Relaxed structures: Fm-3m CaSe(100) on P-4m2 InGaAs2(001) [zincblende (100)]

2 cells of CaSe(100) on 2 of InGaAs2(001), with [010] along [110]; the film is strained by −1.4% and −1.4% in the plane and +0.7% along its normal. The learned potential PET-MAD placed the film on the substrate, for up to three pairs of terminations. DFT then relaxed up to 6 Å on each side of the interface, with the rest of the substrate held and the rest of the film rigid, and the same atoms of each slab alone.

The interface (16 As, 14 Ca, 8 Ga, 8 In and 14 Se atoms), relaxed in r2SCAN+rVV10:
60
Lattice="4.1287 4.1287 0 -4.1287 4.1287 0 0 0 56" pbc="T T F"
In 0 0.005 7.091
As 0.001 2.473 7.34
As 0.002 5.793 7.342
Ga -2.065 2.064 8.791
Ga 2.063 2.063 8.792
As -2.076 4.127 10.189
As 2.077 4.128 10.188
In 0 0 11.786
In 0 4.129 11.786
As 0 2.064 13.388
As 0 6.193 13.388
Ga -2.064 2.064 14.751
Ga 2.064 2.064 14.751
As -2.064 4.129 16.113
As 2.064 4.129 16.113
In 0 0 17.715
In 0 4.129 17.715
As 0 2.064 19.317
As 0 6.193 19.317
Ga -2.064 2.064 20.68
Ga 2.064 2.064 20.68
As -2.064 4.129 22.042
As 2.064 4.129 22.042
In 0 0 23.644
In 0 4.129 23.644
As -0.002 2.079 25.237
As -0.002 6.179 25.237
Ga -2.067 2.067 26.615
Ga 2.062 2.067 26.615
As -2.442 4.132 28.017
As 2.436 4.132 28.016
In -0.003 4.131 28.645
Se -0.003 2.201 31.015
Se -0.003 6.066 31.015
Ca -2.215 4.134 31.079
Ca 2.209 4.134 31.079
Ca -0.002 2.114 34.006
Se -2.109 4.134 34.02
Se 2.105 4.134 34.019
Ca -0.002 6.154 34.006
Se -0.002 2.069 36.978
Ca -2.066 4.134 36.978
Ca 2.063 4.134 36.978
Se -0.002 6.198 36.978
Ca -0.002 2.069 39.959
Se -2.066 4.134 39.959
Se 2.063 4.134 39.959
Ca -0.002 6.198 39.959
Se -0.002 2.069 42.939
Ca -2.066 4.134 42.939
Ca 2.063 4.134 42.939
Se -0.002 6.198 42.939
Ca 0.001 2.071 45.928
Se -2.066 4.134 45.89
Se 2.063 4.134 45.89
Ca 0.001 6.199 45.928
Ca -2.065 4.133 48.799
Ca 2.064 4.133 48.799
Se -0.001 2.069 48.916
Se -0.001 6.197 48.916

The strained slab of Fm-3m CaSe(100) alone (14 Ca and 14 Se atoms), relaxed in r2SCAN+rVV10:
28
Lattice="4.1287 4.1287 0 -4.1287 4.1287 0 0 0 32" pbc="T T F"
Se 0 2.067 7.044
Se 0 6.197 7.046
Ca -2.062 4.131 7.159
Ca 2.063 4.131 7.162
Ca -0.003 2.069 10.028
Ca -0.001 6.197 10.027
Se -2.066 4.133 10.069
Se 2.062 4.133 10.07
Se 0 2.07 13.018
Ca -2.064 4.134 13.018
Ca 2.065 4.134 13.018
Se 0 6.199 13.018
Ca 0 2.07 15.998
Se -2.064 4.134 15.998
Se 2.065 4.134 15.998
Ca 0 6.199 15.998
Se 0 2.07 18.979
Ca -2.064 4.134 18.979
Ca 2.065 4.134 18.979
Se 0 6.199 18.979
Se -2.064 4.134 21.929
Se 2.065 4.134 21.929
Ca 0.003 2.071 21.968
Ca 0.003 6.2 21.968
Ca -2.063 4.134 24.838
Ca 2.066 4.134 24.838
Se 0.001 2.07 24.956
Se 0.001 6.198 24.956

The interface (16 As, 14 Ca, 8 Ga, 8 In and 14 Se atoms), relaxed in r2SCAN+rVV10:
60
Lattice="4.1287 4.1287 0 -4.1287 4.1287 0 0 0 56" pbc="T T F"
As 2.061 4.356 7.049
Ga -2.064 6.188 7.018
As -2.066 3.893 7.05
In -0.003 4.122 8.74
In -0.003 8.253 8.737
As -0.003 2.058 10.358
As 0.005 6.189 10.358
Ga -2.064 2.064 11.711
Ga 2.064 2.064 11.711
As -2.064 4.129 13.074
As 2.064 4.129 13.074
In 0 0 14.676
In 0 4.129 14.676
As 0 2.064 16.278
As 0 6.193 16.278
Ga -2.064 2.064 17.641
Ga 2.064 2.064 17.641
As -2.064 4.129 19.003
As 2.064 4.129 19.003
In 0 0 20.605
In 0 4.129 20.605
As 0 2.064 22.207
As 0 6.193 22.207
Ga -2.064 2.064 23.57
Ga 2.064 2.064 23.57
As -2.065 4.13 24.916
As 2.062 4.13 24.938
In -0.021 4.088 26.527
In 0.019 8.217 26.527
As 0.217 2.044 28.16
As -0.223 6.173 28.16
Ga 2.061 5.949 28.69
Se 2.063 4.533 30.987
Ca 0.101 2.37 31.145
Se -2.065 4.332 31.149
Ca -0.102 6.499 31.146
Se 0.034 2.388 34.091
Ca -2.063 4.42 34.065
Ca 2.065 4.489 34.083
Se -0.032 6.517 34.091
Ca 0.002 2.389 37.048
Se -2.063 4.454 37.048
Se 2.066 4.454 37.048
Ca 0.002 6.518 37.048
Se 0.002 2.389 40.029
Ca -2.063 4.454 40.029
Ca 2.066 4.454 40.029
Se 0.002 6.518 40.029
Ca 0.002 2.389 43.009
Se -2.063 4.454 43.009
Se 2.066 4.454 43.009
Ca 0.002 6.518 43.009
Se 0.002 2.389 45.96
Ca -2.06 4.455 45.998
Ca 2.069 4.455 45.998
Se 0.002 6.518 45.96
Ca 0.003 2.389 48.869
Ca 0.003 6.518 48.869
Se -2.062 4.453 48.987
Se 2.067 4.453 48.987
